Relaxed structures: F-43m GaP(100) on Cmcm InPO4(011)

4 cells of GaP(100) on 1 of InPO4(011), with [010] along [100]; the film is strained by −1.9% and −3.9% in the plane and +2.7% along its normal. The learned potential PET-MAD placed the film on the substrate, for up to three pairs of terminations. DFT then relaxed up to 6 Å on each side of the interface, with the rest of the substrate held and the rest of the film rigid, and the same atoms of each slab alone.

The interface (28 Ga, 14 In, 56 O and 42 P atoms), relaxed in r2SCAN+rVV10:
140
Lattice="5.3292 0 0 0 10.4464 0 0 0 51.2" pbc="T T F"
O 5.328 4.18 6.56
O 1.257 1.244 6.72
O 4.07 1.232 6.716
O 0.009 9.505 6.78
P 0.001 0.572 7.267
In 2.669 2.312 7.776
In 0.004 7.877 7.944
P 0.001 4.443 8.003
O 5.325 5.956 8.432
O 1.295 3.84 8.726
O 4.036 3.837 8.728
O 5.327 0.655 8.799
O 1.402 8.657 9.338
O 3.932 8.653 9.339
O 2.662 6.526 9.393
O 2.663 1.143 9.502
P 2.665 7.945 9.919
In 2.667 4.654 10.297
In 0.001 9.955 10.477
P 2.664 1.433 10.977
O 2.662 2.891 11.378
O 2.664 8.177 11.406
O 1.401 0.749 11.598
O 3.929 0.75 11.596
O 1.279 5.571 11.843
O 4.051 5.573 11.842
O 5.327 3.448 11.988
O 0 8.592 12.058
P 0 4.889 12.456
In 0 1.637 13.003
In 2.665 6.86 13.003
P 0 8.831 13.55
O 0 5.129 13.949
O 0 10.268 14.021
O 1.273 8.14 14.14
O 4.056 8.14 14.14
O 1.392 2.559 14.446
O 3.937 2.559 14.446
O 2.665 0.432 14.565
O 2.665 5.571 14.637
P 2.665 1.868 15.036
In 0 3.839 15.583
In 2.665 9.063 15.583
P 2.665 5.811 16.13
O 2.665 2.108 16.528
O 2.665 7.247 16.6
O 1.392 5.119 16.72
O 3.937 5.119 16.72
O 1.273 9.985 17.025
O 4.056 9.985 17.025
O 0 7.858 17.145
O 0 2.55 17.217
P 0 9.294 17.615
In 2.665 0.819 18.162
In 0 6.042 18.162
P 0 2.79 18.709
O 5.297 9.523 19.111
O 0.007 4.231 19.179
O 1.276 2.1 19.307
O 4.053 2.098 19.3
O 3.944 6.957 19.588
O 1.389 6.934 19.665
O 2.686 4.815 19.76
O 2.567 9.955 19.766
P 2.689 6.257 20.212
In 2.665 2.999 20.769
In 5.309 8.237 20.753
P 2.572 10.178 21.263
O 2.806 1.161 21.733
O 2.779 6.51 21.705
O 3.788 9.355 21.829
O 1.238 9.636 21.863
O 4.128 3.851 22.219
O 1.313 3.955 22.224
O 0.192 1.779 22.296
O 0.191 7.111 22.503
P 0.086 3.203 22.818
In 4.951 0.068 23.285
In 2.832 5.258 23.328
P 0.152 7.167 24.009
O 0.08 3.253 24.347
O 4.39 6.251 24.544
O 1.547 6.72 24.564
O 5.289 8.615 24.557
P 2.924 10.412 24.797
P 2.542 3.916 25.381
Ga 4.661 3.806 26.129
Ga 4.375 9.271 26.203
Ga 2.25 1.524 26.308
Ga 2.112 6.044 26.317
P 3.34 7.632 27.522
P 0.682 10.434 27.486
P 0.556 5.062 27.678
P 3.581 2.478 27.88
Ga 1.96 8.987 28.886
Ga 2.005 3.754 29.035
Ga 4.6 6.394 29.072
Ga 4.751 1.028 29.166
P 0.679 7.692 30.388
P 3.295 10.205 30.423
P 0.707 2.444 30.466
P 3.306 5.065 30.455
Ga 2.003 1.134 31.828
Ga 4.668 3.745 31.828
Ga 2.003 6.357 31.828
Ga 4.668 8.969 31.828
P 3.336 2.44 33.224
P 0.671 5.051 33.224
P 3.336 7.663 33.224
P 0.671 10.274 33.224
Ga 4.668 1.134 34.62
Ga 2.003 3.745 34.62
Ga 4.668 6.357 34.62
Ga 2.003 8.969 34.62
P 0.671 2.44 36.015
P 3.336 5.051 36.015
P 0.671 7.663 36.015
P 3.336 10.274 36.015
Ga 2.003 1.134 37.411
Ga 4.668 3.745 37.411
Ga 2.003 6.357 37.411
Ga 4.668 8.969 37.411
P 3.333 2.443 38.812
P 0.672 5.05 38.784
P 3.333 7.666 38.812
P 0.672 10.273 38.784
Ga 4.687 1.119 40.185
Ga 1.984 3.763 40.196
Ga 4.687 6.343 40.185
Ga 1.984 8.986 40.196
P 0.668 2.435 41.612
P 3.336 5.059 41.595
P 0.668 7.658 41.612
P 3.336 10.282 41.595
Ga 2.309 1.435 42.947
Ga 4.363 3.446 42.935
Ga 2.309 6.658 42.947
Ga 4.363 8.669 42.935
P 3.298 2.49 44.649
P 3.298 7.713 44.649

The strained slab of F-43m GaP(100) alone (28 Ga and 28 P atoms), relaxed in r2SCAN+rVV10:
56
Lattice="5.3292 0 0 0 10.4464 0 0 0 33.6" pbc="T T F"
P 3.337 5.064 6.765
P 3.339 10.288 6.765
Ga 2.326 0.837 8.475
Ga 4.352 4.068 8.474
Ga 2.325 6.061 8.475
Ga 4.353 9.291 8.474
P 3.339 2.453 9.826
P 0.674 5.064 9.8
P 3.339 7.676 9.826
P 0.674 10.287 9.801
Ga 4.685 1.153 11.225
Ga 1.991 3.75 11.225
Ga 4.685 6.377 11.225
Ga 1.991 8.973 11.225
P 0.673 2.451 12.624
P 3.338 5.063 12.61
P 0.673 7.674 12.624
P 3.338 10.286 12.61
Ga 2.005 1.145 14.009
Ga 4.67 3.756 14.009
Ga 2.005 6.368 14.009
Ga 4.67 8.979 14.009
P 3.337 2.45 15.404
P 0.673 5.062 15.404
P 3.337 7.674 15.404
P 0.673 10.285 15.404
Ga 4.67 1.145 16.8
Ga 2.005 3.756 16.8
Ga 4.67 6.368 16.8
Ga 2.005 8.979 16.8
P 0.673 2.45 18.195
P 3.337 5.062 18.195
P 0.673 7.674 18.195
P 3.337 10.285 18.195
Ga 2.005 1.145 19.591
Ga 4.67 3.756 19.591
Ga 2.005 6.368 19.591
Ga 4.67 8.979 19.591
P 3.335 2.453 20.992
P 0.673 5.06 20.964
P 3.335 7.676 20.992
P 0.673 10.283 20.964
Ga 4.689 1.13 22.365
Ga 1.986 3.773 22.377
Ga 4.689 6.353 22.365
Ga 1.986 8.997 22.377
P 0.669 2.446 23.792
P 3.337 5.07 23.776
P 0.669 7.669 23.792
P 3.337 10.293 23.776
Ga 2.31 1.445 25.127
Ga 4.364 3.457 25.115
Ga 2.31 6.669 25.127
Ga 4.364 8.68 25.115
P 3.299 2.501 26.829
P 3.299 7.724 26.829

The interface (28 Ga, 14 In, 56 O and 42 P atoms), relaxed in r2SCAN+rVV10:
140
Lattice="5.3292 0 0 0 10.4464 0 0 0 50.4" pbc="T T F"
O 5.328 4.18 6.771
O 1.257 1.244 6.931
O 4.07 1.232 6.927
O 0.009 9.505 6.992
P 0.001 0.572 7.478
In 2.669 2.312 7.988
P 0.001 4.443 8.215
In 0.004 7.877 8.156
O 5.325 5.956 8.644
O 1.295 3.84 8.938
O 4.036 3.837 8.94
O 5.327 0.655 9.01
O 2.662 6.526 9.605
O 1.402 8.657 9.55
O 3.932 8.653 9.551
O 2.663 1.143 9.713
P 2.665 7.945 10.131
In 2.667 4.654 10.508
In 0.001 9.955 10.689
P 2.664 1.433 11.188
O 2.662 2.891 11.59
O 2.664 8.177 11.618
O 1.401 0.749 11.81
O 3.929 0.75 11.808
O 1.279 5.571 12.055
O 4.051 5.573 12.054
O 5.327 3.448 12.2
O 0 8.592 12.27
P 0 4.889 12.668
In 0 1.637 13.215
In 2.665 6.86 13.215
P 0 8.831 13.762
O 0 5.129 14.16
O 0 10.268 14.232
O 1.273 8.14 14.352
O 4.056 8.14 14.352
O 1.392 2.559 14.657
O 3.937 2.559 14.657
O 2.665 0.432 14.777
O 2.665 5.571 14.849
P 2.665 1.868 15.247
In 0 3.839 15.794
In 2.665 9.063 15.794
P 2.665 5.811 16.341
O 2.665 2.108 16.74
O 2.665 7.247 16.812
O 1.392 5.119 16.931
O 3.937 5.119 16.931
O 1.273 9.985 17.237
O 4.056 9.985 17.237
O 0 2.55 17.428
O 0 7.858 17.356
P 0 9.294 17.827
In 2.665 0.819 18.374
In 0 6.042 18.374
P 0 2.79 18.921
O 5.328 9.598 19.31
O 5.325 4.221 19.403
O 1.271 2.084 19.509
O 4.061 2.08 19.509
O 2.661 4.809 19.83
O 1.392 6.966 19.798
O 3.92 6.969 19.793
O 2.666 10.014 20.087
P 2.656 6.236 20.38
In 2.674 3.033 20.902
In 5.297 8.348 20.909
P 2.606 10.254 21.589
O 2.664 6.315 21.879
O 2.679 1.261 22.027
O 3.856 9.52 22.226
O 1.303 9.61 22.157
O 0.029 6.898 22.303
O 1.301 3.794 22.431
O 4.082 3.803 22.42
O 0.025 1.656 22.706
P 0.02 3.132 23.026
In 2.71 5.041 23.624
P 5.284 6.981 23.797
In 5.125 10.347 23.82
O 3.979 6.463 24.338
O 1.187 6.236 24.4
O 5.327 3.453 24.517
O 0.179 8.382 24.451
Ga 1.003 2.651 25.915
Ga 1.233 7.409 26.106
P 5.175 0.774 26.356
P 2.742 3.957 26.397
P 2.826 8.915 26.52
P 5.037 6.001 26.942
Ga 3.861 2.365 27.807
Ga 1.337 10.05 27.903
Ga 1.322 4.98 28.148
Ga 3.916 7.578 28.147
P 2.596 1.036 29.279
P 5.286 3.513 29.345
P 5.308 8.902 29.428
P 2.631 6.248 29.539
Ga 1.291 2.279 30.783
Ga 3.992 4.878 30.793
Ga 1.252 7.556 30.83
Ga 3.933 10.188 30.766
P 5.281 1.003 32.189
P 2.616 3.615 32.189
P 5.281 6.226 32.189
P 2.616 8.838 32.189
Ga 3.949 2.309 33.584
Ga 1.284 4.92 33.584
Ga 3.949 7.532 33.584
Ga 1.284 10.143 33.584
P 2.616 1.003 34.98
P 5.281 3.615 34.98
P 2.616 6.226 34.98
P 5.281 8.838 34.98
Ga 1.284 2.309 36.375
Ga 3.949 4.92 36.375
Ga 1.284 7.532 36.375
Ga 3.949 10.143 36.375
P 5.281 1.003 37.771
P 2.616 3.615 37.771
P 5.281 6.226 37.771
P 2.616 8.838 37.771
Ga 3.953 2.312 39.172
Ga 1.287 4.922 39.158
Ga 3.953 7.535 39.172
Ga 1.287 10.145 39.158
P 2.613 0.997 40.55
P 2.613 6.221 40.55
P 5.286 3.628 40.552
P 5.286 8.851 40.552
Ga 1.285 2.311 41.961
Ga 3.948 4.925 41.976
Ga 1.285 7.535 41.961
Ga 3.948 10.148 41.976
P 5.074 1.223 43.444
P 2.818 3.408 43.445
P 5.074 6.447 43.444
P 2.818 8.631 43.445
Ga 1.276 4.922 43.607
Ga 1.276 10.145 43.607

The strained slab of F-43m GaP(100) alone (28 Ga and 28 P atoms), relaxed in r2SCAN+rVV10:
56
Lattice="5.3292 0 0 0 10.4464 0 0 0 30.72" pbc="T T F"
Ga 1.275 2.311 6.678
Ga 1.275 7.533 6.678
P 5.066 0.79 6.897
P 2.814 3.831 6.897
P 5.065 6.012 6.897
P 2.813 9.054 6.897
Ga 3.939 2.31 8.371
Ga 1.274 4.922 8.382
Ga 3.939 7.533 8.372
Ga 1.274 10.145 8.382
P 2.604 1.01 9.787
P 5.273 3.61 9.787
P 2.604 6.233 9.787
P 5.273 8.833 9.787
Ga 1.274 2.309 11.183
Ga 3.938 4.921 11.175
Ga 1.274 7.533 11.183
Ga 3.938 10.144 11.175
P 5.27 1.004 12.572
P 2.606 3.615 12.572
P 5.27 6.227 12.572
P 2.606 8.839 12.572
Ga 3.938 2.309 13.968
Ga 1.273 4.921 13.968
Ga 3.938 7.533 13.968
Ga 1.273 10.144 13.968
P 2.606 1.004 15.363
P 5.27 3.615 15.363
P 2.606 6.227 15.363
P 5.27 8.839 15.363
Ga 1.273 2.309 16.759
Ga 3.938 4.921 16.759
Ga 1.273 7.533 16.759
Ga 3.938 10.144 16.759
P 5.27 1.004 18.154
P 2.606 3.615 18.154
P 5.27 6.227 18.154
P 2.606 8.839 18.154
Ga 1.276 4.923 19.542
Ga 1.276 10.146 19.542
Ga 3.942 2.312 19.556
Ga 3.942 7.536 19.556
P 2.602 0.998 20.933
P 5.275 3.629 20.935
P 2.602 6.221 20.933
P 5.275 8.852 20.935
Ga 1.274 2.312 22.345
Ga 1.274 7.535 22.345
Ga 3.938 4.926 22.359
Ga 3.938 10.149 22.359
P 5.063 1.224 23.828
P 2.808 3.408 23.828
P 5.063 6.447 23.828
P 2.808 8.632 23.828
Ga 1.265 4.923 23.991
Ga 1.265 10.146 23.991
